Relaxed structures from a DFT study of Sn at the coincidence interface of Cu(111) with C-terminated 3C-SiC(-1-1-1)

They can include metastable forms and reference structures, such as a clean host or a free molecule. Learned potentials proposed many of the starting structures, and made any amorphous part.

A periodic cell (C36Cu90Si36Sn), relaxed in r2SCAN with the first 31 atoms held:
163
Lattice="8.8487 2.1895 0 -6.3205 6.5684 0 0 0 24.6943" pbc="T T T"
C 0.001 0.001 20.831
C 5.888 1.471 20.833
C -2.095 2.19 20.832
C 0.859 2.926 20.833
C 3.794 3.65 20.831
C -1.263 5.11 20.837
C 1.683 5.849 20.832
C 4.634 6.554 20.833
C -3.376 7.291 20.832
Si -0.4 1.711 21.481
Si 2.542 2.426 21.503
Si 5.48 3.178 21.503
Si -2.523 3.886 21.495
Si 0.427 4.63 21.495
Si 3.36 5.346 21.503
Si -4.638 6.063 21.481
Si -1.692 6.813 21.495
Si 1.25 7.556 21.481
Cu 0.001 0.001 23.526
Cu -1.202 2.199 23.702
Cu 1.297 2.203 23.661
Cu 3.759 2.185 23.695
Cu 6.296 2.212 23.661
Cu 2.542 4.413 23.695
Cu 5.08 4.353 23.695
Cu -3.814 6.512 23.702
Cu 3.789 6.536 23.661
Cu 1.228 6.618 23.702
Cu -2.509 4.327 23.794
Cu 0.038 4.422 23.794
Cu -1.317 6.581 23.794
Cu 0.02 1.454 1.041
Cu -5.069 5.828 1.041
Cu 1.263 8.049 1.042
Cu 2.541 1.449 1.079
Cu 5.061 1.484 1.102
Cu -1.247 3.648 1.113
Cu 1.284 3.637 1.1
Cu 3.795 3.651 1.098
Cu 6.328 3.667 1.08
Cu -2.534 5.829 1.114
Cu 2.514 5.837 1.079
Cu 5.038 5.831 1.101
Cu -0.003 5.853 1.114
Cu 1.274 0.722 3.113
Cu -2.526 2.926 3.146
Cu 0.017 2.911 3.139
Cu 2.544 2.91 3.145
Cu 5.067 2.936 3.146
Cu 7.596 2.928 3.113
Cu -3.799 5.106 3.141
Cu 1.268 5.105 3.146
Cu 3.783 5.109 3.146
Cu -2.515 7.301 3.146
Cu 0.008 7.314 3.14
Cu 2.525 7.302 3.113
Cu -1.258 5.11 3.159
Cu 0.01 0.002 5.167
Cu -1.254 2.195 5.189
Cu 1.282 2.177 5.186
Cu 3.817 2.189 5.195
Cu 6.338 2.204 5.185
Cu -2.525 4.386 5.202
Cu 0.008 4.371 5.202
Cu 2.53 4.368 5.195
Cu 5.059 4.394 5.194
Cu -3.779 6.567 5.189
Cu -1.246 6.571 5.202
Cu 1.27 6.569 5.189
Cu 3.786 6.571 5.186
Cu 0.01 1.456 7.232
Cu 2.57 1.463 7.239
Cu 5.1 1.469 7.249
Cu 1.27 3.621 7.249
Cu 3.805 3.651 7.242
Cu 6.318 3.676 7.239
Cu -5.048 5.847 7.232
Cu 2.527 5.816 7.239
Cu 5.048 5.862 7.249
Cu 1.286 8.032 7.232
Cu -1.266 3.656 7.265
Cu 0.019 5.827 7.264
Cu -2.504 5.853 7.265
Cu 1.338 0.78 9.254
Cu -0.036 2.911 9.309
Cu 2.56 2.923 9.312
Cu 5.062 2.936 9.312
Cu 7.53 2.95 9.254
Cu -2.576 2.971 9.325
Cu 1.271 5.031 9.324
Cu 3.802 5.096 9.312
Cu -3.76 5.162 9.309
Cu 2.556 7.225 9.254
Cu -2.438 7.332 9.326
Cu 0.052 7.262 9.309
Cu -1.248 5.112 9.353
Cu 6.239 2.071 11.347
Cu 1.218 2.335 11.348
Sn -6.308 6.57 11.336
Cu 3.96 6.55 11.348
Cu -1.417 2.214 11.353
Cu 3.78 2.232 11.448
Cu 5.052 4.342 11.448
Cu -0.051 4.355 11.436
Cu 2.591 4.384 11.445
Cu -2.502 4.455 11.435
Cu 1.345 6.413 11.352
Cu -1.193 6.529 11.437
Cu -3.677 6.707 11.353
C 3.797 3.651 13.232
C -1.259 5.111 13.234
C 2.957 0.739 13.291
C 0.832 2.922 13.283
C -4.202 4.394 13.285
C 6.738 4.381 13.289
C 1.694 5.835 13.29
C -0.409 8.017 13.282
C 0.005 0.003 13.471
Si -0.432 1.731 13.93
Si 2.523 2.44 13.873
Si 5.482 3.155 13.873
Si -2.523 3.892 13.892
Si 0.428 4.628 13.893
Si 3.384 5.36 13.873
Si -4.601 6.085 13.932
Si -1.684 6.814 13.892
Si 1.254 7.518 13.93
C -0.424 1.715 15.821
C 2.531 2.44 15.783
C 5.477 3.162 15.783
C -2.522 3.9 15.795
C 0.419 4.625 15.795
C 3.379 5.352 15.783
C -4.62 6.085 15.822
C -1.679 6.809 15.795
C 1.262 7.534 15.821
Si 1.269 1.224 16.423
Si 4.214 1.948 16.412
Si 7.161 2.677 16.422
Si -0.841 3.414 16.433
Si 2.111 4.141 16.412
Si 5.062 4.866 16.412
Si -2.94 5.596 16.434
Si -0.001 6.323 16.433
Si 2.957 7.053 16.423
C 1.268 1.22 18.315
C 4.212 1.946 18.309
C 7.163 2.678 18.315
C -0.837 3.412 18.322
C 2.11 4.142 18.309
C 5.062 4.864 18.309
C -2.945 5.592 18.322
C -0.003 6.327 18.322
C 2.953 7.055 18.315
Si 0.002 0.002 18.931
Si 5.896 1.465 18.94
Si -2.1 2.192 18.94
Si 0.851 2.924 18.94
Si 3.795 3.651 18.936
Si 1.685 5.844 18.94
Si 4.637 6.564 18.94
Si -3.37 7.295 18.94
Si -1.262 5.11 18.953

A periodic cell (C36Cu90Si36Sn), relaxed in r2SCAN with the first 31 atoms held:
163
Lattice="8.8487 2.1895 0 -6.3205 6.5684 0 0 0 24.6943" pbc="T T T"
C 0.001 0.001 20.831
C 5.888 1.471 20.833
C -2.095 2.19 20.832
C 0.859 2.926 20.833
C 3.794 3.65 20.831
C -1.263 5.11 20.837
C 1.683 5.849 20.832
C 4.634 6.554 20.833
C -3.376 7.291 20.832
Si -0.4 1.711 21.481
Si 2.542 2.426 21.503
Si 5.48 3.178 21.503
Si -2.523 3.886 21.495
Si 0.427 4.63 21.495
Si 3.36 5.346 21.503
Si -4.638 6.063 21.481
Si -1.692 6.813 21.495
Si 1.25 7.556 21.481
Cu 0.001 0.001 23.526
Cu -1.202 2.199 23.702
Cu 1.297 2.203 23.661
Cu 3.759 2.185 23.695
Cu 6.296 2.212 23.661
Cu 2.542 4.413 23.695
Cu 5.08 4.353 23.695
Cu -3.814 6.512 23.702
Cu 3.789 6.536 23.661
Cu 1.228 6.618 23.702
Cu -2.509 4.327 23.794
Cu 0.038 4.422 23.794
Cu -1.317 6.581 23.794
Cu 0.016 1.449 1.042
Cu -5.073 5.824 1.043
Cu 1.261 8.044 1.05
Cu 2.537 1.444 1.079
Cu 5.059 1.479 1.104
Cu -1.25 3.645 1.112
Cu 1.282 3.635 1.099
Cu 3.794 3.646 1.097
Cu 6.328 3.661 1.083
Cu -2.539 5.825 1.111
Cu 2.512 5.834 1.082
Cu 5.038 5.825 1.1
Cu -0.004 5.851 1.114
Cu 1.264 0.715 3.115
Cu -2.526 2.918 3.147
Cu 0.01 2.906 3.135
Cu 2.538 2.904 3.139
Cu 5.066 2.925 3.147
Cu 7.594 2.919 3.126
Cu -3.806 5.095 3.136
Cu 1.265 5.101 3.147
Cu 3.783 5.1 3.145
Cu -2.525 7.293 3.144
Cu 0.004 7.306 3.148
Cu 2.522 7.294 3.126
Cu -1.265 5.107 3.151
Cu -1.252 2.186 5.197
Cu 1.272 2.172 5.179
Cu 3.809 2.18 5.189
Cu 6.333 2.192 5.204
Cu -2.528 4.375 5.195
Cu -0.005 4.375 5.189
Cu 2.529 4.364 5.191
Cu 5.069 4.381 5.194
Cu -3.793 6.546 5.18
Cu -1.261 6.567 5.202
Cu 1.265 6.561 5.204
Cu 3.786 6.552 5.197
Cu 2.533 8.746 5.194
Cu 0.003 1.44 7.249
Cu 2.541 1.409 7.204
Cu 1.228 3.644 7.212
Cu 3.833 3.657 7.217
Cu 5.081 1.453 7.263
Cu -1.275 3.644 7.259
Cu 6.339 3.651 7.263
Cu -5.057 5.814 7.252
Cu -2.521 5.828 7.258
Cu -0.005 5.831 7.266
Cu 2.524 5.822 7.26
Cu 5.06 5.84 7.257
Cu 1.273 8.017 7.263
Cu 1.226 0.663 9.33
Cu -2.567 2.926 9.341
Cu -0.102 2.883 9.34
Cu 7.583 2.889 9.335
Cu -3.777 5.132 9.33
Cu -1.263 5.08 9.341
Cu 1.23 5.119 9.349
Cu -2.441 7.239 9.35
Cu 0.04 7.265 9.339
Cu 2.536 7.28 9.334
Sn 2.543 2.897 9.387
Cu 5.144 2.905 9.355
Cu 3.821 5.168 9.35
Cu -1.421 2.131 11.383
Cu 6.31 2.052 11.397
Cu -0.074 4.326 11.445
Cu -2.538 4.421 11.431
Cu -1.201 6.493 11.438
Cu 1.349 6.482 11.392
Cu 3.895 6.62 11.393
Cu -3.763 6.67 11.386
Cu 2.513 8.737 11.363
Cu 1.102 2.205 11.454
Cu 5.024 4.344 11.477
Cu 3.82 2.154 11.598
Cu 2.536 4.402 11.581
C -1.258 5.117 13.239
C 0.006 0.007 13.342
C 2.964 0.758 13.292
C 0.832 2.931 13.316
C 3.797 3.655 13.265
C -4.194 4.397 13.292
C 6.731 4.384 13.297
C 1.705 5.824 13.297
C -0.415 8.019 13.301
Si -0.43 1.704 13.898
Si 2.52 2.448 13.906
Si 5.485 3.159 13.892
Si -2.518 3.897 13.897
Si 0.424 4.634 13.905
Si 3.395 5.367 13.896
Si -4.627 6.099 13.885
Si -1.683 6.815 13.903
Si 1.278 7.539 13.886
C -0.424 1.71 15.805
C 2.532 2.443 15.802
C 5.479 3.164 15.795
C -2.52 3.901 15.798
C 0.42 4.629 15.802
C 3.382 5.356 15.796
C -4.624 6.091 15.797
C -1.68 6.812 15.8
C 1.268 7.538 15.798
Si 1.265 1.222 16.419
Si 4.216 1.949 16.421
Si 7.167 2.676 16.417
Si -0.839 3.41 16.427
Si 2.111 4.146 16.421
Si 5.066 4.869 16.419
Si -2.946 5.6 16.425
Si 0.004 6.331 16.427
Si 2.958 7.062 16.415
C 1.267 1.22 18.314
C 4.213 1.947 18.314
C 7.165 2.677 18.313
C -0.836 3.41 18.319
C 2.111 4.144 18.314
C 5.064 4.865 18.313
C -2.947 5.594 18.318
C 0 6.331 18.319
C 2.954 7.058 18.311
Si 0.003 0.003 18.931
Si 5.898 1.466 18.94
Si -2.098 2.192 18.939
Si 0.851 2.924 18.939
Si 3.796 3.652 18.939
Si -1.261 5.112 18.947
Si 1.686 5.847 18.939
Si 4.636 6.566 18.939
Si -3.371 7.296 18.939

A periodic cell (C36Cu90Si36Sn), relaxed in r2SCAN with the first 31 atoms held:
163
Lattice="8.8487 2.1895 0 -6.3205 6.5684 0 0 0 24.6943" pbc="T T T"
C 0.001 0.001 20.831
C 5.888 1.471 20.833
C -2.095 2.19 20.832
C 0.859 2.926 20.833
C 3.794 3.65 20.831
C -1.263 5.11 20.837
C 1.683 5.849 20.832
C 4.634 6.554 20.833
C -3.376 7.291 20.832
Si -0.4 1.711 21.481
Si 2.542 2.426 21.503
Si 5.48 3.178 21.503
Si -2.523 3.886 21.495
Si 0.427 4.63 21.495
Si 3.36 5.346 21.503
Si -4.638 6.063 21.481
Si -1.692 6.813 21.495
Si 1.25 7.556 21.481
Cu 0.001 0.001 23.526
Cu -1.202 2.199 23.702
Cu 1.297 2.203 23.661
Cu 3.759 2.185 23.695
Cu 6.296 2.212 23.661
Cu 2.542 4.413 23.695
Cu 5.08 4.353 23.695
Cu -3.814 6.512 23.702
Cu 3.789 6.536 23.661
Cu 1.228 6.618 23.702
Cu -2.509 4.327 23.794
Cu 0.038 4.422 23.794
Cu -1.317 6.581 23.794
Cu 0.032 1.449 1.039
Cu -5.059 5.823 1.045
Cu 1.278 8.043 1.043
Cu 2.553 1.445 1.078
Cu 5.074 1.478 1.1
Cu -1.237 3.641 1.111
Cu 1.296 3.635 1.101
Cu 3.807 3.647 1.1
Cu 6.341 3.66 1.079
Cu -2.524 5.823 1.111
Cu 0.011 5.847 1.113
Cu 2.527 5.833 1.087
Cu 5.05 5.825 1.103
Cu 1.296 0.718 3.113
Cu -2.505 2.909 3.145
Cu 0.037 2.903 3.136
Cu 2.567 2.905 3.146
Cu 5.094 2.923 3.144
Cu 7.626 2.916 3.113
Cu -3.778 5.095 3.139
Cu -1.237 5.098 3.149
Cu -2.493 7.292 3.139
Cu 0.037 7.301 3.136
Cu 2.553 7.294 3.127
Cu 1.291 5.097 3.155
Cu 3.808 5.097 3.157
Cu -1.217 2.178 5.19
Cu 1.308 2.18 5.184
Cu 3.851 2.181 5.187
Cu 6.39 2.19 5.178
Cu -2.492 4.355 5.187
Cu 0.039 4.364 5.202
Cu 2.567 4.359 5.216
Cu 5.096 4.366 5.208
Cu -6.263 6.561 5.184
Cu -3.746 6.556 5.177
Cu -1.209 6.556 5.181
Cu 1.315 6.558 5.204
Cu 3.831 6.552 5.207
Cu 0.056 1.444 7.245
Cu 2.565 1.462 7.205
Cu 5.172 1.468 7.2
Cu -4.994 5.82 7.25
Cu -2.462 5.789 7.206
Cu 1.351 8.018 7.247
Cu -1.213 3.626 7.261
Cu 1.307 3.631 7.269
Cu 3.847 3.636 7.272
Cu 6.385 3.645 7.255
Cu 0.072 5.815 7.262
Cu 2.586 5.814 7.274
Cu 5.106 5.815 7.27
Cu 1.269 0.712 9.334
Cu -2.478 2.922 9.344
Cu 0.04 2.869 9.329
Cu 7.641 2.895 9.322
Cu -3.74 5.065 9.339
Cu 0.188 7.25 9.336
Cu 2.624 7.267 9.335
Cu 2.56 2.95 9.358
Cu 5.165 2.982 9.351
Cu -1.139 5.024 9.356
Cu 1.347 5.054 9.351
Cu 3.856 5.098 9.358
Sn -2.408 7.3 9.372
Cu -1.315 2.125 11.38
Cu 6.359 2.051 11.391
Cu 1.228 2.199 11.403
Cu 0.063 4.283 11.446
Cu -2.429 4.413 11.441
Cu 1.442 6.441 11.385
Cu 3.967 6.585 11.398
Cu 2.556 8.721 11.358
Cu 5.135 4.349 11.483
Cu 2.647 4.352 11.476
Cu -1.07 6.459 11.526
Cu -3.754 6.633 11.46
Cu 3.83 2.198 11.584
C 2.943 0.756 13.322
C 8.838 2.197 13.34
C 0.817 2.936 13.286
C 3.783 3.651 13.259
C -4.21 4.399 13.308
C 6.715 4.387 13.278
C -1.271 5.12 13.255
C 1.688 5.832 13.302
C -0.432 8.015 13.292
Si -0.441 1.709 13.884
Si 2.5 2.452 13.901
Si 5.471 3.156 13.884
Si -2.533 3.897 13.901
Si 0.416 4.634 13.906
Si 3.375 5.363 13.886
Si -4.648 6.098 13.905
Si -1.702 6.819 13.919
Si 1.262 7.541 13.888
C -0.433 1.713 15.796
C 2.518 2.446 15.799
C 5.47 3.164 15.789
C -2.528 3.901 15.799
C 0.412 4.629 15.803
C 3.371 5.354 15.793
C -4.637 6.09 15.808
C -1.69 6.814 15.809
C 1.258 7.541 15.8
Si 1.254 1.224 16.419
Si 4.205 1.952 16.42
Si 7.158 2.678 16.414
Si -0.847 3.411 16.427
Si 2.102 4.146 16.422
Si 5.055 4.869 16.416
Si -2.956 5.599 16.43
Si -0.004 6.331 16.43
Si 2.946 7.059 16.417
C 1.26 1.221 18.313
C 4.207 1.949 18.314
C 7.16 2.679 18.311
C -0.841 3.411 18.319
C 2.105 4.145 18.315
C 5.058 4.865 18.312
C -2.953 5.594 18.32
C -0.005 6.331 18.32
C 2.947 7.057 18.313
Si -0.003 0.003 18.93
Si 2.944 0.728 18.939
Si 5.893 1.468 18.939
Si -2.102 2.193 18.939
Si 0.846 2.924 18.94
Si 3.791 3.653 18.939
Si -1.266 5.112 18.948
Si 1.68 5.847 18.941
Si 4.631 6.565 18.94

A periodic cell (C36Cu90Si36Sn), relaxed in r2SCAN with the first 31 atoms held:
163
Lattice="8.8487 2.1895 0 -6.3205 6.5684 0 0 0 24.6943" pbc="T T T"
C 0.001 0.001 20.831
C 5.888 1.471 20.833
C -2.095 2.19 20.832
C 0.859 2.926 20.833
C 3.794 3.65 20.831
C -1.263 5.11 20.837
C 1.683 5.849 20.832
C 4.634 6.554 20.833
C -3.376 7.291 20.832
Si -0.4 1.711 21.481
Si 2.542 2.426 21.503
Si 5.48 3.178 21.503
Si -2.523 3.886 21.495
Si 0.427 4.63 21.495
Si 3.36 5.346 21.503
Si -4.638 6.063 21.481
Si -1.692 6.813 21.495
Si 1.25 7.556 21.481
Cu 0.001 0.001 23.526
Cu -1.202 2.199 23.702
Cu 1.297 2.203 23.661
Cu 3.759 2.185 23.695
Cu 6.296 2.212 23.661
Cu 2.542 4.413 23.695
Cu 5.08 4.353 23.695
Cu -3.814 6.512 23.702
Cu 3.789 6.536 23.661
Cu 1.228 6.618 23.702
Cu -2.509 4.327 23.794
Cu 0.038 4.422 23.794
Cu -1.317 6.581 23.794
Cu 0.047 1.408 1.034
Cu -5.04 5.784 1.042
Cu 1.293 8.007 1.044
Cu 2.57 1.405 1.08
Cu 5.089 1.442 1.104
Cu -1.223 3.604 1.11
Cu 1.31 3.595 1.095
Cu 3.823 3.607 1.099
Cu 6.357 3.623 1.084
Cu -2.506 5.789 1.115
Cu 0.025 5.813 1.113
Cu 2.543 5.794 1.077
Cu 5.068 5.786 1.101
Cu 1.325 0.638 3.109
Cu 0.065 2.824 3.131
Cu 2.593 2.828 3.143
Cu 7.651 2.844 3.118
Cu -3.743 5.023 3.139
Cu 1.319 5.022 3.14
Cu 3.838 5.024 3.146
Cu -2.463 7.223 3.149
Cu 0.063 7.236 3.138
Cu 2.583 7.218 3.114
Cu -2.473 2.842 3.151
Cu 5.12 2.854 3.152
Cu -1.208 5.029 3.152
Cu -1.18 2.065 5.197
Cu 1.352 2.051 5.177
Cu 3.887 2.076 5.201
Cu 6.414 2.082 5.196
Cu 0.082 4.248 5.187
Cu 2.607 4.25 5.193
Cu -2.442 4.262 5.203
Cu 5.136 4.269 5.208
Cu -3.698 6.446 5.178
Cu 3.875 6.445 5.187
Cu -1.166 6.457 5.19
Cu 1.351 6.45 5.175
Cu 2.619 8.631 5.173
Cu 0.108 1.277 7.237
Cu 2.653 1.289 7.234
Cu 1.367 3.451 7.224
Cu -4.92 5.684 7.223
Cu -2.385 5.694 7.244
Cu 0.128 5.67 7.234
Cu 2.636 5.676 7.232
Cu 1.384 7.869 7.233
Cu 5.177 1.319 7.252
Cu -1.153 3.481 7.264
Cu 3.896 3.501 7.262
Cu 6.42 3.501 7.27
Cu 5.17 5.695 7.264
Cu 1.414 4.796 9.249
Cu 2.74 7.148 9.245
Cu 1.413 0.543 9.306
Cu 0.104 2.655 9.31
Cu 2.67 2.675 9.292
Cu 7.68 2.72 9.311
Cu -1.097 4.888 9.314
Cu 3.939 4.941 9.315
Cu -3.59 4.964 9.3
Cu -2.36 7.116 9.323
Cu 0.123 7.106 9.261
Cu -2.419 2.743 9.354
Cu 5.161 2.749 9.357
Cu 2.867 4.018 11.343
Sn 1.54 6.249 11.335
Cu 4.141 6.431 11.331
Cu 2.652 8.619 11.34
Cu -1.22 1.935 11.389
Cu 6.386 1.882 11.378
Cu 1.37 1.991 11.399
Cu 0.15 4.013 11.397
Cu -2.315 4.186 11.424
Cu -1.106 6.241 11.388
Cu -3.635 6.44 11.38
Cu 3.953 1.888 11.485
Cu 5.247 4.155 11.48
C 3.77 3.701 13.25
C -1.281 5.142 13.248
C -0.025 0.041 13.334
C 2.94 0.779 13.258
C 5.882 1.499 13.32
C -2.141 2.232 13.265
C 0.815 2.967 13.253
C -4.228 4.425 13.294
C 1.657 5.903 13.456
Si -0.446 1.744 13.881
Si 2.505 2.481 13.863
Si 5.454 3.199 13.891
Si -2.551 3.931 13.897
Si 0.387 4.649 13.919
Si 3.375 5.397 13.909
Si -4.654 6.127 13.878
Si -1.704 6.846 13.887
Si 1.238 7.622 13.973
C -0.442 1.74 15.793
C 2.513 2.465 15.775
C 5.459 3.198 15.796
C -2.538 3.923 15.797
C 0.401 4.646 15.81
C 3.365 5.382 15.807
C -4.642 6.116 15.792
C -1.699 6.836 15.792
C 1.246 7.583 15.846
Si 1.249 1.247 16.408
Si 4.196 1.973 16.41
Si 7.145 2.718 16.434
Si -0.858 3.432 16.432
Si 2.096 4.163 16.418
Si 5.047 4.896 16.427
Si -2.963 5.623 16.421
Si -0.018 6.353 16.433
Si 2.944 7.089 16.426
C 1.256 1.235 18.307
C 4.201 1.962 18.308
C 7.154 2.7 18.322
C -0.847 3.424 18.322
C 2.101 4.155 18.312
C 5.054 4.881 18.318
C -2.958 5.608 18.315
C -0.012 6.344 18.322
C 2.945 7.074 18.318
Si -0.006 0.018 18.932
Si 2.94 0.74 18.937
Si 5.888 1.481 18.94
Si -2.108 2.209 18.947
Si 0.842 2.935 18.939
Si 3.786 3.664 18.939
Si -4.221 4.39 18.942
Si -1.272 5.124 18.949
Si 1.677 5.858 18.94

A periodic cell (C36Cu90Si36Sn), relaxed in r2SCAN with the first 31 atoms held:
163
Lattice="8.8487 2.1895 0 -6.3205 6.5684 0 0 0 24.6943" pbc="T T T"
C 0.001 0.001 20.831
C 5.888 1.471 20.833
C -2.095 2.19 20.832
C 0.859 2.926 20.833
C 3.794 3.65 20.831
C -1.263 5.11 20.837
C 1.683 5.849 20.832
C 4.634 6.554 20.833
C -3.376 7.291 20.832
Si -0.4 1.711 21.481
Si 2.542 2.426 21.503
Si 5.48 3.178 21.503
Si -2.523 3.886 21.495
Si 0.427 4.63 21.495
Si 3.36 5.346 21.503
Si -4.638 6.063 21.481
Si -1.692 6.813 21.495
Si 1.25 7.556 21.481
Cu 0.001 0.001 23.526
Cu -1.202 2.199 23.702
Cu 1.297 2.203 23.661
Cu 3.759 2.185 23.695
Cu 6.296 2.212 23.661
Cu 2.542 4.413 23.695
Cu 5.08 4.353 23.695
Cu -3.814 6.512 23.702
Cu 3.789 6.536 23.661
Cu 1.228 6.618 23.702
Cu -2.509 4.327 23.794
Cu 0.038 4.422 23.794
Cu -1.317 6.581 23.794
Cu -0.006 1.501 1.046
Cu -5.099 5.876 1.035
Cu 1.237 8.094 1.041
Cu 2.514 1.496 1.078
Cu 5.035 1.529 1.101
Cu -1.272 3.695 1.113
Cu 1.26 3.684 1.102
Cu 3.77 3.698 1.098
Cu 6.303 3.714 1.081
Cu -2.562 5.876 1.108
Cu -0.025 5.898 1.111
Cu 2.489 5.883 1.082
Cu 5.013 5.879 1.1
Cu 1.219 0.813 3.112
Cu -2.576 3.015 3.144
Cu -0.033 3.002 3.14
Cu 2.497 2.999 3.144
Cu 5.02 3.022 3.148
Cu 7.545 3.015 3.117
Cu -3.854 5.199 3.131
Cu -1.308 5.202 3.149
Cu 1.223 5.195 3.147
Cu 3.739 5.197 3.148
Cu -2.567 7.389 3.144
Cu -0.038 7.401 3.141
Cu 2.475 7.394 3.114
Cu -0.068 0.135 5.179
Cu -1.327 2.327 5.183
Cu 1.208 2.314 5.179
Cu 3.744 2.318 5.198
Cu 6.267 2.328 5.197
Cu -2.603 4.522 5.178
Cu -0.063 4.512 5.191
Cu 2.468 4.499 5.197
Cu 4.995 4.519 5.2
Cu -3.864 6.702 5.181
Cu -1.321 6.704 5.199
Cu 1.203 6.696 5.196
Cu 3.713 6.7 5.183
Cu -0.081 1.639 7.229
Cu 2.453 1.639 7.239
Cu -1.375 3.848 7.222
Cu 1.175 3.812 7.238
Cu 3.734 3.822 7.249
Cu -5.152 6.005 7.232
Cu -2.625 6.036 7.237
Cu 4.962 6.031 7.236
Cu 4.997 1.643 7.262
Cu 6.253 3.835 7.254
Cu -0.083 6.013 7.264
Cu 2.441 5.987 7.254
Cu 1.191 8.196 7.253
Cu -0.211 3.175 9.241
Cu 1.171 0.9 9.254
Cu 3.729 0.993 9.313
Cu 7.499 3.11 9.309
Cu -2.679 3.168 9.306
Cu 2.476 3.165 9.265
Cu 5.012 3.152 9.338
Cu 1.14 5.296 9.322
Cu 3.707 5.326 9.311
Cu -3.895 5.353 9.312
Cu -1.42 5.377 9.302
Cu -0.069 7.5 9.341
Cu 2.436 7.461 9.316
Cu -0.08 0.136 11.339
Cu -1.57 2.363 11.332
Sn 1.039 2.497 11.337
Cu 6.232 2.342 11.405
Cu 3.7 2.551 11.413
Cu -2.663 4.678 11.433
Cu -0.285 4.737 11.35
Cu 2.413 4.744 11.403
Cu 1.189 6.764 11.407
Cu 3.786 6.834 11.384
Cu -3.803 6.905 11.358
Cu -1.362 6.893 11.428
Cu 4.902 4.622 11.469
C -1.236 5.064 13.242
C 3.824 3.607 13.268
C -4.177 4.343 13.26
C 6.773 4.333 13.295
C 1.713 5.78 13.252
C -3.333 7.264 13.311
C -0.393 7.972 13.263
C 2.553 8.713 13.331
C 0.883 2.852 13.455
Si -0.416 1.634 13.942
Si 5.509 3.113 13.88
Si -2.496 3.846 13.881
Si 0.444 4.592 13.901
Si 3.403 5.316 13.87
Si -4.607 6.046 13.885
Si -1.656 6.765 13.9
Si 1.295 7.493 13.883
Si 2.592 2.385 13.953
C -0.408 1.667 15.829
C 2.564 2.404 15.831
C 5.5 3.126 15.79
C -2.507 3.866 15.787
C 0.438 4.597 15.8
C 3.394 5.323 15.78
C -4.61 6.052 15.797
C -1.66 6.779 15.799
C 1.282 7.501 15.793
Si 1.286 1.185 16.429
Si 4.244 1.914 16.435
Si 7.179 2.637 16.427
Si -0.826 3.379 16.426
Si 2.129 4.114 16.423
Si 5.078 4.835 16.409
Si -2.93 5.566 16.421
Si 0.02 6.296 16.429
Si 2.971 7.027 16.412
C 1.278 1.199 18.319
C 4.227 1.927 18.323
C 7.174 2.655 18.318
C -0.828 3.392 18.318
C 2.121 4.126 18.315
C 5.072 4.846 18.307
C -2.937 5.574 18.315
C 0.01 6.311 18.32
C 2.962 7.037 18.309
Si -2.091 2.175 18.938
Si 0.86 2.906 18.939
Si 3.805 3.635 18.939
Si -1.253 5.095 18.947
Si 1.694 5.83 18.941
Si 4.644 6.548 18.937
Si -3.361 7.277 18.942
Si -0.412 8.015 18.946
Si 2.54 8.741 18.933
